Relaxed structures: Fm-3m Al(100) on Im-3m Li(100)

20 cells of Al(100) on 13 of Li(100), with [03-1] along [02-3]; the film is strained by −0.4% and −0.4% in the plane and +0.6% along its normal. The learned potential PET-MAD placed the film on the substrate, for up to three pairs of terminations. DFT then relaxed up to 6 Å on each side of the interface, with the rest of the substrate held and the rest of the film rigid, and the same atoms of each slab alone.

The interface (Al120Li91), relaxed in r2SCAN+rVV10:
211
Lattice="-10.4216 -6.9478 0 6.9478 -10.4216 0 0 0 35.84" pbc="T T F"
Li -3.473 -17.356 6.861
Li -3.473 -13.882 6.861
Li 0.001 -13.882 6.861
Li -6.947 -10.408 6.861
Li -3.473 -10.408 6.861
Li 0.001 -10.408 6.861
Li 3.475 -10.408 6.861
Li -6.947 -6.934 6.861
Li -3.473 -6.934 6.861
Li 0.001 -6.934 6.861
Li 3.475 -6.934 6.861
Li -3.473 -3.46 6.861
Li 0.001 -3.46 6.861
Li -1.736 -15.621 8.711
Li -5.209 -12.147 8.711
Li -1.736 -12.147 8.711
Li 1.738 -12.147 8.711
Li -8.683 -8.673 8.711
Li -5.21 -8.673 8.711
Li -1.736 -8.673 8.711
Li 1.738 -8.673 8.711
Li 5.212 -8.673 8.711
Li -5.21 -5.199 8.711
Li -1.736 -5.199 8.711
Li 1.738 -5.199 8.711
Li -1.736 -1.726 8.711
Li -3.474 -17.365 10.388
Li -3.474 -13.891 10.388
Li 0 -13.891 10.388
Li -6.948 -10.417 10.388
Li -3.474 -10.417 10.388
Li 0 -10.417 10.388
Li 3.474 -10.417 10.388
Li -6.948 -6.944 10.388
Li -3.474 -6.944 10.388
Li 0 -6.944 10.388
Li 3.474 -6.944 10.388
Li -3.474 -3.47 10.388
Li 0 -3.47 10.388
Li -1.737 -15.633 12.074
Li -5.211 -12.159 12.074
Li -1.737 -12.159 12.074
Li 1.737 -12.159 12.074
Li -8.685 -8.685 12.074
Li -5.211 -8.685 12.074
Li -1.737 -8.685 12.074
Li 1.737 -8.685 12.074
Li 5.211 -8.685 12.074
Li -5.211 -5.211 12.074
Li -1.737 -5.211 12.074
Li 1.737 -5.211 12.074
Li -1.737 -1.737 12.074
Li 0.045 -10.489 13.278
Li -7.116 -10.471 14.171
Li 3.929 -10.426 14.165
Li 3.638 -6.915 14.19
Li 0.564 -6.595 14.238
Li -3.168 -3.643 14.214
Li 0.05 -3.596 14.152
Li -0.045 -0.616 14.246
Li 0.09 -14.684 14.27
Li -7.539 -7.27 14.277
Li -3.366 -15.125 14.398
Li -4.156 -9.75 14.369
Li -4.785 -6.811 14.431
Li -2.132 -6.604 14.464
Li -4.136 -12.479 14.56
Li -1.384 -12.336 14.817
Li 1.616 -12.137 14.842
Li -1.563 -9.317 14.934
Li 1.503 -9.075 14.928
Li -8.801 -8.936 16.702
Li 1.965 -4.826 16.696
Li -1.23 -2.254 16.726
Li -5.657 -11.365 16.831
Li 5.477 -9.885 16.807
Li -5.98 -8.574 16.75
Li -9.068 -6.105 16.793
Li -0.843 -5.064 16.787
Li -5.273 -14.135 16.857
Li -2.891 -10.996 16.949
Li -0.033 -10.683 16.93
Li -3.244 -8.156 16.913
Li -0.392 -7.804 16.939
Li -6.324 -5.763 16.875
Li -3.605 -5.378 16.864
Li -2.503 -13.794 16.956
Li 0.273 -13.462 17.019
Li 2.759 -10.339 17.015
Li 2.401 -7.506 16.97
Li -3.906 -2.661 17.005
Al -7.226 -10.13 18.838
Al 0.429 -3.514 18.834
Al -3.721 -15.346 18.907
Al -0.949 -15.01 18.941
Al -4.085 -12.557 18.921
Al -1.302 -12.207 18.934
Al 4.291 -11.507 18.939
Al -4.447 -9.774 18.899
Al -1.649 -9.416 18.89
Al 1.141 -9.074 18.919
Al 3.934 -8.727 18.94
Al -7.559 -7.367 18.86
Al -4.787 -6.998 18.903
Al -2.001 -6.633 18.909
Al 0.782 -6.275 18.905
Al 3.567 -5.945 18.904
Al -2.334 -3.866 18.91
Al 0.099 -0.75 18.851
Al 1.488 -11.862 18.955
Al -5.118 -4.231 18.961
Al -5.291 -14.112 20.911
Al -2.518 -13.772 20.91
Al 0.262 -13.426 20.923
Al -5.648 -11.331 20.893
Al -2.867 -10.985 20.898
Al -0.087 -10.636 20.909
Al 2.7 -10.294 20.916
Al 5.488 -9.951 20.909
Al -8.768 -8.913 20.867
Al -5.998 -8.567 20.883
Al -3.211 -8.213 20.893
Al -0.431 -7.86 20.895
Al 2.349 -7.511 20.902
Al -9.114 -6.144 20.894
Al -6.34 -5.796 20.912
Al -3.553 -5.439 20.913
Al -0.772 -5.08 20.894
Al 1.999 -4.728 20.88
Al -3.897 -2.656 20.92
Al -1.108 -2.309 20.892
Al -3.726 -15.333 22.904
Al -0.952 -14.991 22.907
Al -4.079 -12.55 22.904
Al -1.302 -12.207 22.908
Al 1.48 -11.859 22.91
Al 4.264 -11.513 22.905
Al -7.206 -10.123 22.892
Al -4.426 -9.775 22.9
Al -1.647 -9.426 22.902
Al 1.134 -9.079 22.907
Al 3.914 -8.733 22.905
Al -7.553 -7.352 22.897
Al -4.769 -7.003 22.901
Al -1.988 -6.65 22.902
Al 0.786 -6.301 22.898
Al 3.563 -5.953 22.898
Al -5.12 -4.221 22.91
Al -2.337 -3.87 22.903
Al 0.442 -3.523 22.893
Al 0.096 -0.748 22.897
Al -5.293 -14.119 24.903
Al -2.514 -13.771 24.903
Al 0.265 -13.424 24.903
Al -5.64 -11.339 24.903
Al -2.861 -10.992 24.903
Al -0.082 -10.645 24.903
Al 2.697 -10.297 24.903
Al 5.476 -9.95 24.903
Al -8.767 -8.908 24.903
Al -5.988 -8.56 24.903
Al -3.208 -8.213 24.903
Al -0.429 -7.866 24.903
Al 2.35 -7.518 24.903
Al -9.114 -6.129 24.903
Al -6.335 -5.781 24.903
Al -3.556 -5.434 24.903
Al -0.777 -5.087 24.903
Al 2.002 -4.739 24.903
Al -3.903 -2.655 24.903
Al -1.124 -2.307 24.903
Al -3.732 -15.336 26.924
Al -0.953 -14.988 26.924
Al -4.079 -12.557 26.924
Al -1.3 -12.209 26.924
Al 1.479 -11.862 26.924
Al 4.258 -11.514 26.924
Al -7.206 -10.125 26.924
Al -4.427 -9.777 26.924
Al -1.648 -9.43 26.924
Al 1.131 -9.083 26.924
Al 3.91 -8.735 26.924
Al -7.553 -7.346 26.924
Al -4.774 -6.998 26.924
Al -1.995 -6.651 26.924
Al 0.784 -6.304 26.924
Al 3.563 -5.956 26.924
Al -5.122 -4.219 26.924
Al -2.343 -3.872 26.924
Al 0.437 -3.525 26.924
Al 0.089 -0.745 26.924
Al -5.295 -14.121 28.959
Al -2.516 -13.774 28.959
Al 0.263 -13.426 28.959
Al -5.642 -11.342 28.959
Al -2.863 -10.995 28.959
Al -0.084 -10.647 28.959
Al 2.695 -10.3 28.959
Al 5.474 -9.952 28.959
Al -8.769 -8.91 28.959
Al -5.99 -8.563 28.959
Al -3.21 -8.215 28.959
Al -0.431 -7.868 28.959
Al 2.348 -7.521 28.959
Al -9.116 -6.131 28.959
Al -6.337 -5.784 28.959
Al -3.558 -5.436 28.959
Al -0.779 -5.089 28.959
Al 2 -4.742 28.959
Al -3.905 -2.657 28.959
Al -1.126 -2.31 28.959

The strained slab of Fm-3m Al(100) alone (Al120), relaxed in r2SCAN+rVV10:
120
Lattice="-10.4216 -6.9478 0 6.9478 -10.4216 0 0 0 24" pbc="T T F"
Al -3.726 -15.337 7.073
Al -0.947 -14.99 7.073
Al -4.074 -12.558 7.073
Al -1.295 -12.211 7.073
Al 1.484 -11.863 7.073
Al 4.263 -11.516 7.073
Al -7.2 -10.126 7.073
Al -4.421 -9.779 7.073
Al -1.642 -9.432 7.073
Al 1.137 -9.084 7.073
Al 3.916 -8.737 7.073
Al -7.548 -7.347 7.073
Al -4.769 -7 7.073
Al -1.99 -6.652 7.073
Al 0.79 -6.305 7.073
Al 3.569 -5.958 7.073
Al -5.116 -4.221 7.073
Al -2.337 -3.873 7.073
Al 0.442 -3.526 7.073
Al 0.095 -0.747 7.073
Al -5.29 -14.121 9.075
Al -2.511 -13.774 9.075
Al 0.269 -13.426 9.075
Al -5.637 -11.342 9.075
Al -2.858 -10.995 9.075
Al -0.079 -10.647 9.075
Al 2.7 -10.3 9.075
Al 5.479 -9.952 9.075
Al -8.764 -8.91 9.075
Al -5.984 -8.563 9.075
Al -3.205 -8.216 9.075
Al -0.426 -7.868 9.075
Al 2.353 -7.521 9.075
Al -9.111 -6.131 9.075
Al -6.332 -5.784 9.075
Al -3.553 -5.436 9.075
Al -0.774 -5.089 9.075
Al 2.006 -4.742 9.075
Al -3.9 -2.657 9.075
Al -1.121 -2.31 9.075
Al -3.726 -15.337 11.048
Al -0.947 -14.989 11.048
Al -4.074 -12.558 11.048
Al -1.294 -12.21 11.048
Al 1.485 -11.863 11.048
Al 4.264 -11.515 11.048
Al -7.2 -10.126 11.048
Al -4.421 -9.778 11.048
Al -1.642 -9.431 11.048
Al 1.137 -9.084 11.048
Al 3.916 -8.736 11.048
Al -7.548 -7.347 11.048
Al -4.768 -6.999 11.048
Al -1.989 -6.652 11.048
Al 0.79 -6.305 11.048
Al 3.569 -5.957 11.048
Al -5.116 -4.22 11.048
Al -2.337 -3.873 11.048
Al 0.442 -3.525 11.048
Al 0.095 -0.746 11.048
Al -5.29 -14.121 13.013
Al -2.51 -13.773 13.013
Al 0.269 -13.426 13.013
Al -5.637 -11.342 13.013
Al -2.858 -10.994 13.013
Al -0.079 -10.647 13.013
Al 2.7 -10.3 13.013
Al 5.479 -9.952 13.013
Al -8.764 -8.91 13.013
Al -5.984 -8.562 13.013
Al -3.205 -8.215 13.013
Al -0.426 -7.868 13.013
Al 2.353 -7.52 13.013
Al -9.111 -6.131 13.013
Al -6.332 -5.783 13.013
Al -3.553 -5.436 13.013
Al -0.773 -5.089 13.013
Al 2.006 -4.741 13.013
Al -3.9 -2.657 13.013
Al -1.121 -2.309 13.013
Al -3.729 -15.338 15.034
Al -0.95 -14.991 15.034
Al -4.076 -12.559 15.034
Al -1.297 -12.211 15.034
Al 1.482 -11.864 15.034
Al 4.261 -11.517 15.034
Al -7.203 -10.127 15.034
Al -4.424 -9.78 15.034
Al -1.645 -9.432 15.034
Al 1.135 -9.085 15.034
Al 3.914 -8.738 15.034
Al -7.55 -7.348 15.034
Al -4.771 -7.001 15.034
Al -1.992 -6.653 15.034
Al 0.787 -6.306 15.034
Al 3.566 -5.958 15.034
Al -5.119 -4.222 15.034
Al -2.339 -3.874 15.034
Al 0.44 -3.527 15.034
Al 0.092 -0.748 15.034
Al -5.292 -14.123 17.07
Al -2.513 -13.776 17.07
Al 0.267 -13.429 17.07
Al -5.639 -11.344 17.07
Al -2.86 -10.997 17.07
Al -0.081 -10.649 17.07
Al 2.698 -10.302 17.07
Al 5.477 -9.955 17.07
Al -8.766 -8.912 17.07
Al -5.986 -8.565 17.07
Al -3.207 -8.218 17.07
Al -0.428 -7.87 17.07
Al 2.351 -7.523 17.07
Al -9.113 -6.133 17.07
Al -6.334 -5.786 17.07
Al -3.555 -5.439 17.07
Al -0.776 -5.091 17.07
Al 2.003 -4.744 17.07
Al -3.902 -2.659 17.07
Al -1.123 -2.312 17.07
